Relaxed point defects in In2SnO5 (Pnma)

Each is one defect in a periodic cell, named by the atoms that it adds and removes. Nearby atoms may have rearranged, and its site needn't be the most stable one. Unless it was free, the lattice is the bulk crystal's, which may come from another functional.

One interstitial Cl atom (ClIn32O80Sn16, charge -1), loosely relaxed in r2SCAN:
129
Lattice="7.2391 -7.3507 0 7.2391 7.3507 0 0 0 15.1287" pbc="T T T"
O 8.322 -0.82 0.118
O 4.002 2.47 0.09
O 8.461 2.587 0.111
O 8.193 6.059 0.099
O 8.092 -4.401 0.164
O 11.286 -0.852 0.437
O 11.493 2.635 0.466
O 4.066 -0.746 0.584
Sn 4.308 4.34 0.875
Sn 4.489 -2.698 1.016
Sn 11.927 0.844 1.231
Sn 4.652 1.055 1.296
In 8.063 4.383 1.265
In 8.064 -6.362 1.365
In 7.933 -2.69 1.434
In 7.951 0.84 1.467
O 10.053 -2.671 2.213
O 2.852 -2.797 2.258
O 2.901 0.942 2.34
O 10.149 0.945 2.312
O 4.83 2.895 2.349
Cl 5.841 5.485 2.363
O 5.835 -2.724 2.545
O 6.051 0.602 2.633
O 13.162 1.144 2.717
O 7.877 2.783 2.752
O 8.079 -4.481 2.866
O 8.06 -0.979 2.875
O 0.794 -0.585 2.932
In 9.976 -0.903 3.646
In 2.807 2.814 3.568
In 9.823 2.781 3.631
In 2.646 -0.856 3.67
In 6.268 -4.438 3.909
In 6.297 -0.995 4.009
In 6.157 2.649 3.984
In 13.722 -0.513 4.339
O 4.36 -0.999 4.795
O 11.678 -0.674 4.841
O 11.559 2.857 4.775
O 9.45 4.574 4.904
O 9.643 -2.638 4.989
O 2.368 0.97 5.014
O 9.444 0.998 4.954
O 4.323 2.754 5.015
O 6.407 4.535 5.137
O 6.586 -2.766 5.295
O 6.443 0.887 5.28
O 6.528 -5.99 5.403
In 4.262 -2.733 6.168
In 11.632 -2.701 6.215
In 4.35 0.924 6.244
In 11.516 1.062 6.178
O 7.646 6.532 6.241
Sn 8.095 4.639 6.381
Sn 8.276 -2.711 6.48
Sn 1.027 1.023 6.492
Sn 8.135 0.969 6.485
O 7.723 2.813 6.919
O 7.818 -0.884 6.953
O 8.26 -4.52 7.228
O 4.732 -0.959 7.439
O 11.925 -0.747 7.445
O 4.694 -4.511 7.457
O 4.616 2.799 7.57
O 9.764 4.689 7.647
O 9.95 -2.569 7.707
O 2.65 0.777 7.726
O 9.823 1.034 7.696
O 6.664 4.729 8.032
O 6.846 -6.424 8.146
O 6.818 -2.756 8.236
O 6.672 0.97 8.158
Sn 6.376 -4.589 8.71
Sn 6.416 -0.891 8.659
Sn 13.497 -0.844 8.746
Sn 6.385 2.84 8.66
In 2.849 2.772 8.933
In 3.01 -0.918 9.001
In 10.177 -0.845 8.99
In 10.204 2.809 8.992
O 8.08 2.836 9.845
O 8 -4.63 9.949
O 8.074 -0.835 9.885
O 7.971 6.42 9.864
O 5.041 -0.86 10.15
O 4.998 -4.565 10.153
O 12.151 -0.926 10.186
O 5.128 2.769 10.205
O 10.127 -2.821 10.339
O 2.954 -2.696 10.328
O 2.881 0.923 10.34
O 10.2 0.974 10.347
In 8.236 -2.732 11.185
In 0.993 0.882 11.244
In 8.266 4.613 11.203
In 8.386 0.946 11.328
In 4.66 0.955 11.441
In 4.665 -2.68 11.487
In 4.608 4.489 11.514
In 11.802 0.871 11.671
O 6.51 -2.582 12.318
O 6.52 4.493 12.346
O 6.488 -6.547 12.383
O 6.583 0.966 12.365
O 8.359 -4.556 12.508
O 1.391 -1 12.496
O 8.601 -1.005 12.512
O 8.659 2.905 12.528
O 4.101 2.655 12.617
O 4.546 -4.445 12.791
O 11.709 -1.147 12.83
O 4.345 -0.743 12.84
O 10.245 0.913 13.358
In 6.561 -0.848 13.735
In 6.648 2.696 13.718
In 6.553 6.318 13.748
In 6.498 -4.549 13.787
Sn 9.749 -4.683 13.913
Sn 9.976 -0.925 13.983
Sn 10.081 2.749 13.979
Sn 2.687 -0.886 14.067
O 10.149 -2.819 14.451
O 3.171 -2.744 14.485
O 1.978 0.869 14.5
O 6.15 -2.602 14.977
O 6.105 4.324 15
O 13.538 0.799 15.077
O 6.26 0.968 15.064

One interstitial Cl atom (ClIn32O80Sn16, charge +1), loosely relaxed in r2SCAN:
129
Lattice="7.2391 -7.3507 0 7.2391 7.3507 0 0 0 15.1287" pbc="T T T"
O 1.031 -1.015 0.046
O 8.27 -4.679 0.062
O 8.263 -0.855 0.077
O 8.37 2.8 0.13
O 11.595 -0.952 0.388
O 4.502 -0.94 0.43
O 11.562 2.749 0.495
Sn 11.756 0.887 0.993
Sn 4.61 -2.771 1.08
Sn 11.672 -2.772 1.142
Sn 4.546 0.902 1.064
In 7.877 -6.594 1.31
In 7.991 -2.715 1.319
In 7.935 0.985 1.363
O 3.812 2.717 1.436
In 7.852 4.533 1.385
O 9.965 -2.265 2.145
O 2.786 0.409 2.128
O 10.09 1.036 2.219
O 2.915 -2.828 2.272
O 13.04 0.813 2.531
O 5.982 -2.849 2.588
O 5.758 4.594 2.64
O 8 -4.891 2.674
O 7.841 -0.707 2.777
O 5.612 0.94 2.75
O 7.865 2.75 2.782
O 7.873 6.283 2.759
In 2.864 2.108 3.354
In 9.824 -0.652 3.539
In 2.548 -1.134 3.634
In 9.803 2.774 3.616
In 6.174 -4.729 3.791
In 13.396 -0.968 3.92
In 6.12 2.769 3.945
In 6.175 -0.886 3.975
Cl 8.656 -3.419 4.146
O 11.573 2.74 4.737
O 4.275 -0.975 4.799
O 11.513 -0.86 4.788
O 4.187 2.809 4.817
O 2.249 0.747 4.915
O 9.419 1.013 4.945
O 9.421 4.505 4.947
O 9.306 -2.213 5.144
O 6.472 -6.428 5.171
O 6.399 0.959 5.312
O 6.411 4.57 5.269
O 6.377 -2.617 5.398
In 4.316 -2.746 6.177
In 11.592 -2.734 6.23
In 4.312 0.916 6.226
In 11.561 0.946 6.173
Sn 8.133 -6.404 6.395
Sn 8.121 0.958 6.476
Sn 8.122 4.606 6.472
Sn 7.975 -2.688 6.702
O 7.769 6.459 6.895
O 7.739 -4.581 6.957
O 7.828 2.78 7.026
O 7.775 -0.828 7.13
O 4.647 -4.556 7.426
O 11.872 -0.927 7.44
O 4.653 -0.879 7.488
O 4.653 2.804 7.477
O 2.566 0.96 7.646
O 9.787 -2.759 7.692
O 9.848 0.941 7.671
O 9.832 4.641 7.668
O 6.608 -6.433 8.08
O 6.64 0.985 8.234
O 6.692 4.628 8.158
O 6.677 -2.731 8.365
Sn 6.32 -4.621 8.68
Sn 13.584 -0.897 8.659
Sn 6.322 -0.843 8.74
Sn 6.358 2.812 8.716
In 2.944 -0.891 8.945
In 10.167 2.781 8.94
In 10.178 -0.896 8.959
In 2.933 2.769 8.954
O 8.026 -4.63 9.849
O 8.031 -0.871 9.918
O 8.056 2.801 9.914
O 8.049 6.453 9.851
O 4.986 -4.615 10.158
O 4.998 -0.883 10.215
O 12.255 -0.923 10.152
O 5.042 2.796 10.219
O 10.167 -2.757 10.329
O 2.957 -2.736 10.323
O 10.175 0.916 10.339
O 2.961 0.956 10.318
In 8.256 -2.738 11.138
In 1.046 0.906 11.151
In 8.306 0.925 11.222
In 8.318 4.628 11.2
In 4.67 -2.75 11.48
In 4.678 0.939 11.508
In 11.902 0.906 11.477
In 4.664 4.59 11.486
O 6.557 -6.483 12.305
O 6.555 -2.759 12.315
O 8.583 -4.607 12.44
O 6.583 0.935 12.385
O 6.584 4.628 12.358
O 8.652 -0.969 12.529
O 1.481 -0.878 12.493
O 8.663 2.785 12.536
O 11.638 -0.974 12.766
O 4.456 -0.885 12.793
O 11.681 2.746 12.773
O 4.392 2.767 12.832
In 6.541 -4.62 13.704
In 6.559 -0.933 13.735
In 6.644 2.779 13.695
In 6.513 6.398 13.719
Sn 9.869 -4.627 13.918
Sn 9.993 -0.972 14.02
Sn 2.787 -0.903 14.009
Sn 10.028 2.775 14.017
O 3.175 -2.734 14.491
O 10.322 0.904 14.458
O 3.206 0.965 14.538
O 10.31 -2.859 14.589
O 13.481 0.875 14.934
O 6.321 -2.798 14.974
O 6.126 4.418 15.047
O 6.23 1.112 15.069

One interstitial Cl atom (ClIn32O80Sn16, charge +3), loosely relaxed in r2SCAN:
129
Lattice="7.2391 -7.3507 0 7.2391 7.3507 0 0 0 15.1287" pbc="T T T"
O 8.179 6.394 0.037
O 8.186 -4.529 0.092
O 8.362 -0.853 0.115
O 8.364 2.733 0.125
O 11.685 -0.91 0.415
O 11.672 2.813 0.427
Sn 11.784 0.951 1.029
Sn 4.542 4.586 1.035
Sn 4.512 -2.684 1.075
Sn 4.628 0.933 1.09
In 7.794 -6.47 1.198
In 7.858 -2.599 1.377
In 7.976 0.94 1.413
O 3.871 2.725 1.405
In 7.863 4.472 1.4
O 3.855 -0.828 1.483
O 10.077 -2.323 2.171
O 10.074 4.249 2.237
O 10.148 0.95 2.27
O 13.221 0.966 2.492
O 5.84 -2.747 2.586
O 5.844 0.924 2.645
O 5.762 4.589 2.632
O 7.982 6.233 2.708
O 8.037 -4.351 2.784
O 7.908 -0.828 2.796
O 2.473 0.973 2.792
O 7.872 2.697 2.797
In 10.077 -4.004 3.384
In 2.724 -1.382 3.464
In 9.839 -0.758 3.657
In 9.797 2.657 3.668
In 6.213 -4.49 3.888
In 13.494 -0.974 3.904
In 6.178 -0.903 3.934
In 6.122 2.713 3.944
Cl 1.4 1.209 3.968
O 4.29 -0.984 4.796
O 11.627 -0.806 4.76
O 4.172 2.647 4.804
O 11.583 2.718 4.772
O 9.557 -2.58 4.96
O 1.947 0.131 5.022
O 9.446 0.937 4.974
O 9.447 4.44 4.97
O 6.56 -6.372 5.241
O 6.499 -2.749 5.238
O 6.434 0.915 5.274
O 6.405 4.518 5.253
In 4.315 -2.79 6.187
In 11.579 -2.742 6.227
In 11.564 0.935 6.166
In 4.478 0.861 6.316
Sn 8.179 -2.747 6.44
Sn 8.132 0.919 6.485
Sn 8.111 4.556 6.47
Sn 8.035 -6.496 6.705
O 7.901 -4.598 6.966
O 7.823 -0.916 6.981
O 7.795 2.735 7.033
O 7.581 6.358 6.957
O 4.685 -4.597 7.436
O 11.893 -0.888 7.433
O 4.682 -1.006 7.481
O 4.639 2.746 7.478
O 2.619 0.842 7.606
O 9.858 -2.743 7.686
O 9.841 0.935 7.685
O 9.805 4.603 7.68
O 6.544 0.888 8.108
O 6.765 -2.762 8.167
O 6.632 4.541 8.231
O 6.707 -6.433 8.312
Sn 6.343 -4.56 8.692
Sn 6.389 -0.947 8.704
Sn 6.349 2.713 8.724
Sn 6.302 6.382 8.696
In 10.182 -0.912 8.942
In 2.939 2.764 8.941
In 10.179 2.763 8.941
In 2.979 -0.957 8.976
O 8.052 -4.581 9.871
O 8.07 -0.894 9.901
O 8.049 2.712 9.907
O 8.031 6.399 9.851
O 5.004 -4.546 10.163
O 5.057 -0.924 10.215
O 12.208 -0.947 10.171
O 5.028 2.725 10.234
O 10.182 -2.793 10.34
O 2.943 -2.739 10.342
O 2.943 0.903 10.288
O 10.2 0.936 10.328
In 1.015 0.911 11.097
In 8.272 4.591 11.148
In 8.297 -2.765 11.179
In 8.339 0.921 11.208
In 11.91 0.928 11.446
In 4.673 -2.726 11.485
In 4.661 0.922 11.497
In 4.658 4.561 11.486
O 6.538 -6.429 12.261
O 6.606 0.924 12.347
O 6.557 4.572 12.338
O 6.573 -2.723 12.351
O 8.599 -4.638 12.492
O 1.359 -0.883 12.455
O 8.695 -0.948 12.546
O 8.691 2.812 12.552
O 11.667 -0.965 12.768
O 11.671 2.832 12.774
O 4.376 -0.807 12.881
O 4.378 2.658 12.906
In 6.487 -4.556 13.687
In 6.67 -0.872 13.657
In 6.668 2.738 13.656
In 6.481 6.422 13.665
Sn 9.867 -4.635 13.991
Sn 2.623 -0.853 13.952
Sn 10.054 -0.936 14.04
Sn 10.052 2.825 14.045
O 10.38 0.944 14.481
O 10.396 -2.844 14.554
O 3.149 -2.619 14.58
O 3.033 0.92 14.796
O 13.459 0.941 14.86
O 6.171 -2.473 15.013
O 6.199 0.94 14.996
O 6.2 4.371 15.005

One interstitial Cl atom (ClIn32O80Sn16, atomic moments summing to 0.9 μB), loosely relaxed in r2SCAN:
129
Lattice="7.2391 -7.3507 0 7.2391 7.3507 0 0 0 15.1287" pbc="T T T"
O 8.185 -4.522 0.125
O 8.319 -0.846 0.119
O 8.4 2.619 0.148
O 1.034 -1.045 0.175
O 11.277 -0.8 0.394
O 11.417 2.593 0.492
O 4.192 -0.86 0.595
Sn 11.558 -2.864 0.826
Sn 4.507 -2.781 1.036
Sn 4.567 1.019 1.146
Sn 11.927 0.845 1.274
In 8.085 4.558 1.345
In 8.058 -6.433 1.392
In 7.935 -2.728 1.403
In 7.911 0.851 1.447
O 10.005 -2.652 2.154
O 4.684 2.877 2.173
O 2.878 -2.81 2.303
O 2.866 0.892 2.311
O 10.142 0.927 2.331
O 5.858 -2.766 2.548
O 5.961 0.667 2.587
Cl 5.645 5.413 2.561
O 13.205 1.082 2.73
O 8.051 -4.538 2.808
O 8.026 -0.946 2.85
O 7.844 2.858 2.755
O 8.007 6.523 2.932
In 9.988 -4.549 3.547
In 9.942 -0.893 3.647
In 9.792 2.783 3.649
In 2.653 -0.878 3.676
In 6.271 -4.462 3.927
In 6.259 -0.98 3.947
In 6.118 2.617 3.894
In 13.732 -0.554 4.404
O 4.361 -0.97 4.806
O 11.556 2.838 4.775
O 11.646 -0.696 4.887
O 9.417 1.009 4.941
O 4.318 2.743 4.911
O 9.615 -2.667 4.951
O 2.33 0.967 4.986
O 9.473 4.571 4.957
O 6.438 0.902 5.248
O 6.407 4.506 5.179
O 6.57 -2.75 5.275
O 6.536 -6.021 5.403
In 4.272 -2.742 6.169
In 11.628 -2.685 6.193
In 4.37 0.914 6.238
In 11.492 1.067 6.187
O 7.605 6.523 6.346
Sn 8.093 4.627 6.411
Sn 8.258 -2.709 6.46
Sn 1.036 1.014 6.511
Sn 8.107 0.972 6.46
O 7.83 -0.878 6.966
O 7.773 2.803 7.002
O 8.204 -4.517 7.186
O 4.72 -0.998 7.445
O 4.687 -4.519 7.47
O 11.912 -0.728 7.483
O 4.619 2.818 7.508
O 9.942 -2.583 7.684
O 2.674 0.795 7.724
O 9.799 1.03 7.682
O 9.748 4.69 7.683
O 6.555 0.964 8.103
O 6.653 4.72 8.073
O 6.884 -6.42 8.184
O 6.826 -2.756 8.241
Sn 6.377 -4.586 8.703
Sn 6.413 -0.898 8.656
Sn 13.506 -0.837 8.736
Sn 6.374 2.831 8.669
In 2.897 2.801 8.936
In 3.013 -0.929 9.002
In 10.156 -0.826 8.962
In 10.159 2.812 8.979
O 8.032 -4.617 9.931
O 8.068 -0.818 9.883
O 8.039 2.826 9.885
O 7.981 6.422 9.887
O 5.012 -4.596 10.169
O 5.061 -0.895 10.161
O 12.184 -0.899 10.208
O 5.049 2.787 10.182
O 10.135 -2.777 10.334
O 2.943 -2.708 10.344
O 10.178 0.984 10.33
O 2.916 0.905 10.358
In 8.227 -2.735 11.147
In 0.998 0.891 11.204
In 8.256 4.636 11.22
In 4.705 0.904 11.425
In 8.392 0.969 11.366
In 4.666 -2.738 11.483
In 4.632 4.593 11.473
In 11.79 0.908 11.646
O 6.522 -2.718 12.321
O 6.489 -6.499 12.381
O 6.582 1.002 12.372
O 6.5 4.555 12.377
O 8.451 -4.631 12.491
O 8.525 -1.061 12.517
O 1.391 -0.921 12.563
O 8.618 2.985 12.558
O 4.193 2.672 12.651
O 4.494 -4.466 12.835
O 11.673 -1.076 12.828
O 4.399 -0.841 12.826
O 10.066 0.929 13.257
In 6.519 -4.585 13.736
In 6.553 -0.907 13.734
In 6.621 2.746 13.787
In 6.556 6.376 13.753
Sn 9.796 -4.661 13.915
Sn 9.927 -0.9 13.95
Sn 10.016 2.737 14
Sn 2.75 -0.91 14.068
O 10.159 -2.798 14.427
O 3.063 -2.77 14.587
O 2.657 0.918 14.71
O 6.187 -2.722 14.98
O 6.265 0.893 15.026
O 4.417 2.652 14.988
O 13.522 0.832 15.081
O 6.219 4.537 15.063

One interstitial Cl atom (ClIn32O80Sn16, charge +2, atomic moments summing to 0.9 μB), loosely relaxed in r2SCAN:
129
Lattice="7.2391 -7.3507 0 7.2391 7.3507 0 0 0 15.1287" pbc="T T T"
O 1.065 -1.017 0.048
O 6.251 1.207 0.035
O 8.221 -4.732 0.063
O 8.196 -0.909 0.073
O 8.38 2.867 0.1
O 4.596 -0.933 0.395
O 11.582 2.727 0.46
O 11.303 -0.962 0.673
Sn 4.577 -2.779 1.047
Sn 4.535 0.9 1.048
Sn 11.773 0.893 1.051
Sn 4.486 4.525 1.109
In 7.875 -2.765 1.242
In 7.881 -6.599 1.328
In 8.061 1.015 1.268
O 3.733 2.721 1.377
In 7.868 4.549 1.389
O 2.72 0.391 2.084
O 9.882 -2.252 2.179
O 2.914 -2.818 2.26
O 10.108 1.086 2.271
O 5.999 -2.814 2.514
O 13.125 0.902 2.53
O 8.056 -4.797 2.721
O 5.708 4.581 2.666
O 7.803 -0.568 2.772
O 7.837 2.742 2.752
O 7.85 6.256 2.76
O 5.27 1.002 2.911
In 3.047 1.982 3.399
In 2.538 -1.149 3.639
In 9.751 -0.544 3.625
In 9.779 2.809 3.632
In 6.223 -4.639 3.868
In 13.398 -0.928 3.934
Cl 8.812 -3.415 3.97
In 6.147 -0.858 3.95
In 6.14 2.793 3.989
O 11.568 2.77 4.727
O 4.284 -1.058 4.799
O 11.515 -0.764 4.755
O 2.28 0.697 4.92
O 4.212 2.825 4.911
O 9.368 4.509 4.935
O 9.399 1.086 4.988
O 9.414 -2.207 5.107
O 6.503 -6.402 5.184
O 6.445 -2.727 5.271
O 6.397 0.966 5.304
O 6.395 4.61 5.285
In 4.329 -2.774 6.166
In 11.565 0.969 6.166
In 11.586 -2.708 6.251
In 4.355 0.922 6.287
Sn 0.93 0.929 6.403
Sn 8.097 0.968 6.507
Sn 8.111 4.606 6.488
Sn 8.032 -2.692 6.608
O 7.837 -4.58 6.92
O 7.777 6.453 6.915
O 7.704 -0.847 7.027
O 7.771 2.787 7.03
O 4.673 -4.587 7.415
O 11.898 -0.88 7.44
O 4.658 -0.923 7.463
O 4.639 2.82 7.534
O 9.8 -2.712 7.683
O 2.598 0.937 7.654
O 9.824 0.933 7.682
O 9.839 4.603 7.656
O 6.712 -6.419 8.124
O 6.596 0.968 8.204
O 6.685 4.629 8.199
O 6.687 -2.747 8.254
Sn 6.349 -4.61 8.665
Sn 6.332 -0.879 8.707
Sn 13.598 -0.884 8.666
Sn 6.349 2.802 8.735
In 2.953 -0.909 8.936
In 10.175 2.76 8.941
In 10.185 -0.891 8.962
In 2.93 2.778 8.954
O 8.048 -4.596 9.849
O 8.031 -0.881 9.893
O 8.054 2.761 9.912
O 8.066 6.441 9.857
O 5.005 -4.623 10.139
O 5.003 -0.896 10.185
O 12.274 -0.92 10.175
O 2.956 -2.76 10.311
O 10.189 -2.75 10.328
O 10.176 0.904 10.342
O 2.971 0.956 10.318
O 5.066 2.78 10.269
In 8.276 -2.74 11.142
In 1.059 0.913 11.13
In 8.299 0.906 11.228
In 8.312 4.601 11.169
In 4.681 -2.767 11.437
In 4.688 0.94 11.501
In 11.913 0.888 11.46
In 4.664 4.593 11.509
O 6.573 -6.472 12.293
O 6.551 -2.769 12.283
O 6.578 0.907 12.438
O 6.593 4.612 12.354
O 8.596 -4.607 12.453
O 8.67 -0.973 12.511
O 1.455 -0.895 12.491
O 8.666 2.764 12.526
O 11.653 -0.967 12.849
O 4.438 -0.899 12.756
O 11.678 2.696 12.758
O 4.4 2.79 12.884
In 6.523 -4.666 13.673
In 6.509 -0.972 13.717
In 6.646 2.792 13.691
In 6.602 6.395 13.666
Sn 9.864 -4.636 13.949
Sn 9.964 -0.975 14.033
Sn 2.787 -0.916 13.983
Sn 10.043 2.761 13.996
O 3.207 -2.739 14.477
O 3.213 0.943 14.518
O 10.258 -2.857 14.637
O 10.184 0.894 14.581
O 6.276 -2.855 14.902
O 13.428 0.761 14.939
O 6.127 4.496 15.032

One interstitial Al atom (AlIn32O80Sn16, charge +3), loosely relaxed in r2SCAN:
129
Lattice="7.2391 -7.3507 0 7.2391 7.3507 0 0 0 15.1287" pbc="T T T"
O 8.264 -4.796 0.138
O 1.095 -1.016 0.06
O 8.259 -0.741 0.125
O 8.333 2.832 0.074
O 11.28 -1.009 0.53
O 4.057 2.806 0.557
O 4.279 -0.926 0.697
O 11.431 2.73 0.729
In 8.23 -2.764 0.942
Sn 11.687 0.838 0.997
Sn 4.479 0.962 1.048
Sn 4.527 4.58 1.129
Sn 4.61 -2.778 1.176
In 7.924 -6.61 1.261
In 7.914 1.065 1.282
In 7.961 4.585 1.368
O 2.831 -2.75 2.308
O 10.015 -2.774 2.291
O 9.984 0.843 2.275
O 2.761 0.951 2.281
O 13.02 0.691 2.507
O 5.814 1.05 2.575
O 5.814 4.571 2.626
O 7.882 6.399 2.746
O 7.896 2.773 2.753
O 5.716 -2.903 2.85
O 7.748 -1.198 2.936
O 7.775 -4.399 3.002
In 9.79 -4.663 3.636
In 2.535 -0.929 3.602
In 9.771 -0.879 3.629
In 9.787 2.768 3.609
Al 7.376 -2.785 3.723
In 5.953 -5.067 3.82
In 13.375 -1.04 3.947
In 6.037 -0.506 4.003
In 6.155 2.833 3.952
O 8.968 -2.773 4.711
O 11.45 -1.066 4.832
O 4.203 -0.803 4.822
O 11.476 2.683 4.826
O 4.229 2.857 4.838
O 2.125 0.933 4.93
O 9.384 0.909 4.932
O 9.502 4.596 4.944
O 6.432 -2.519 5.243
O 13.586 0.745 5.242
O 6.501 4.575 5.24
O 6.405 1.091 5.32
In 4.316 -2.72 6.155
In 11.483 0.89 6.236
In 4.198 0.979 6.235
In 4.526 4.586 6.369
Sn 8.077 -6.426 6.467
Sn 8.141 0.972 6.511
Sn 8.193 4.619 6.454
Sn 8.138 -2.737 6.561
O 7.554 -4.578 6.73
O 7.818 -0.876 6.96
O 7.855 2.816 7.034
O 7.772 6.425 6.968
O 4.652 -4.536 7.436
O 4.689 -0.87 7.444
O 11.87 -0.851 7.492
O 4.671 2.674 7.501
O 9.891 -2.805 7.583
O 2.523 0.957 7.684
O 9.84 0.962 7.705
O 9.858 4.656 7.688
O 6.424 4.608 8.02
O 6.707 -6.423 8.173
O 6.772 -2.737 8.218
O 6.808 0.954 8.259
Sn 6.344 -4.582 8.645
Sn 6.381 -0.886 8.667
Sn 6.392 2.786 8.709
Sn 6.374 6.44 8.69
In 2.989 -0.911 8.967
In 10.188 -0.885 8.981
In 2.973 2.743 8.988
In 10.213 2.807 8.965
O 8.069 -4.6 9.834
O 8.086 -0.915 9.876
O 8.077 2.853 9.885
O 8.066 6.392 9.859
O 5.057 -4.592 10.172
O 5.072 -0.903 10.177
O 12.284 -0.916 10.188
O 5.051 2.774 10.197
O 10.192 -2.754 10.294
O 2.977 0.91 10.335
O 10.204 0.947 10.345
O 3.014 -2.735 10.35
In 8.296 -2.759 11.166
In 1.065 0.904 11.152
In 8.306 0.951 11.167
In 8.359 4.612 11.213
In 4.742 -2.755 11.487
In 4.71 0.929 11.477
In 11.936 0.916 11.477
In 4.692 4.599 11.455
O 6.588 -6.5 12.319
O 6.594 0.99 12.335
O 6.596 4.602 12.333
O 6.609 -2.765 12.386
O 8.619 -4.644 12.498
O 1.475 -0.931 12.501
O 8.605 -0.884 12.499
O 8.702 2.789 12.513
O 11.649 -0.991 12.799
O 4.509 -0.896 12.81
O 11.739 2.734 12.812
O 4.414 2.815 12.807
In 6.577 -4.658 13.699
In 6.573 -0.864 13.712
In 6.598 2.806 13.682
In 6.594 6.38 13.671
Sn 9.966 -0.907 13.944
Sn 2.811 -0.965 13.99
Sn 2.737 2.707 13.959
Sn 10.039 2.792 13.997
O 3.287 -2.761 14.509
O 9.841 -2.775 14.537
O 3.119 0.874 14.5
O 10.356 0.935 14.455
O 13.415 0.805 14.961
O 6.186 1.031 14.986
O 6.187 4.59 15.02
O 6.319 -2.782 15.074

One interstitial Zn atom (In32O80Sn16Zn, charge +2), loosely relaxed in r2SCAN:
129
Lattice="7.2391 -7.3507 0 7.2391 7.3507 0 0 0 15.1287" pbc="T T T"
O 8.276 -4.786 0.068
O 1.096 -0.971 0.093
O 8.279 -0.755 0.077
O 8.335 2.783 0.1
O 11.289 -0.999 0.56
O 11.478 2.735 0.64
O 4.056 2.803 0.571
O 4.249 -0.926 0.655
In 8.24 -2.771 0.898
Sn 11.704 0.852 1.024
Sn 4.578 -2.773 1.142
Sn 4.48 0.955 1.052
Sn 4.525 4.579 1.138
In 7.896 -6.534 1.344
In 7.889 0.989 1.363
In 7.956 4.58 1.374
O 2.801 -2.767 2.287
O 9.984 -2.772 2.277
O 2.779 0.917 2.277
O 10.021 0.898 2.277
O 12.989 0.746 2.568
O 5.758 1.033 2.609
O 5.796 4.575 2.647
O 7.815 -4.639 2.848
O 5.65 -2.832 2.812
O 7.88 2.759 2.772
O 7.873 6.402 2.763
O 7.809 -0.91 2.851
In 9.794 -4.69 3.627
Zn 7.535 -2.775 3.561
In 2.533 -0.941 3.605
In 9.788 -0.843 3.63
In 9.783 2.77 3.615
In 6.002 -4.942 3.874
In 13.38 -1.006 3.957
In 6.041 -0.621 3.984
In 6.151 2.805 3.964
O 9.128 -2.768 4.76
O 11.463 -1.03 4.833
O 4.198 -0.828 4.834
O 11.471 2.691 4.834
O 4.23 2.834 4.836
O 2.141 0.919 4.934
O 9.404 0.922 4.943
O 9.476 4.59 4.94
O 6.4 -2.599 5.279
O 13.601 0.79 5.259
O 6.395 1.033 5.31
O 6.471 4.578 5.256
In 4.32 -2.736 6.161
In 11.495 0.89 6.233
In 4.227 0.958 6.23
In 11.695 -2.768 6.315
Sn 8.094 -6.435 6.466
Sn 8.114 -2.744 6.51
Sn 8.134 0.948 6.492
Sn 8.175 4.604 6.46
O 7.627 -4.593 6.806
O 7.808 -0.891 6.96
O 7.838 2.789 7.004
O 7.792 6.422 6.967
O 4.662 -4.567 7.449
O 4.683 -0.882 7.46
O 11.89 -0.886 7.486
O 4.679 2.701 7.491
O 9.867 -2.794 7.588
O 2.548 0.945 7.685
O 9.838 0.936 7.699
O 9.859 4.627 7.683
O 6.53 4.598 8.071
O 6.713 -6.435 8.184
O 6.764 -2.747 8.22
O 6.789 0.938 8.247
Sn 6.36 -4.592 8.652
Sn 6.383 -0.902 8.67
Sn 6.396 2.769 8.703
Sn 6.384 6.431 8.692
In 2.992 -0.921 8.964
In 10.193 -0.907 8.965
In 2.973 2.743 8.973
In 10.224 2.785 8.964
O 8.081 -4.608 9.837
O 8.093 -0.923 9.871
O 8.09 2.82 9.885
O 8.081 6.397 9.869
O 5.069 -4.601 10.177
O 5.082 -0.914 10.187
O 12.301 -0.923 10.192
O 5.065 2.761 10.197
O 10.216 -2.762 10.292
O 3.016 -2.746 10.347
O 2.992 0.905 10.335
O 10.221 0.932 10.343
In 8.316 -2.767 11.162
In 1.08 0.902 11.158
In 8.32 0.937 11.167
In 8.367 4.6 11.213
In 4.745 -2.762 11.492
In 4.717 0.915 11.486
In 11.949 0.912 11.483
In 4.717 4.591 11.459
O 6.601 -6.487 12.335
O 6.605 0.966 12.344
O 6.619 4.595 12.349
O 6.624 -2.772 12.377
O 8.659 -4.638 12.463
O 1.473 -0.929 12.51
O 8.644 -0.897 12.476
O 8.703 2.768 12.517
O 11.686 -1 12.805
O 4.504 -0.919 12.81
O 11.735 2.743 12.806
O 4.452 2.819 12.808
In 6.572 -4.658 13.702
In 6.579 -0.874 13.706
In 6.619 2.784 13.707
In 6.617 6.388 13.7
Sn 9.991 -0.908 13.936
Sn 2.757 2.713 13.938
Sn 2.8 -0.952 14.009
Sn 10.033 2.771 14.009
O 3.177 0.89 14.45
O 10.408 0.922 14.432
O 3.226 -2.766 14.503
O 9.9 -2.773 14.527
O 13.429 0.81 14.991
O 6.195 1.005 15.008
O 6.2 4.583 15.035
O 6.318 -2.769 15.056
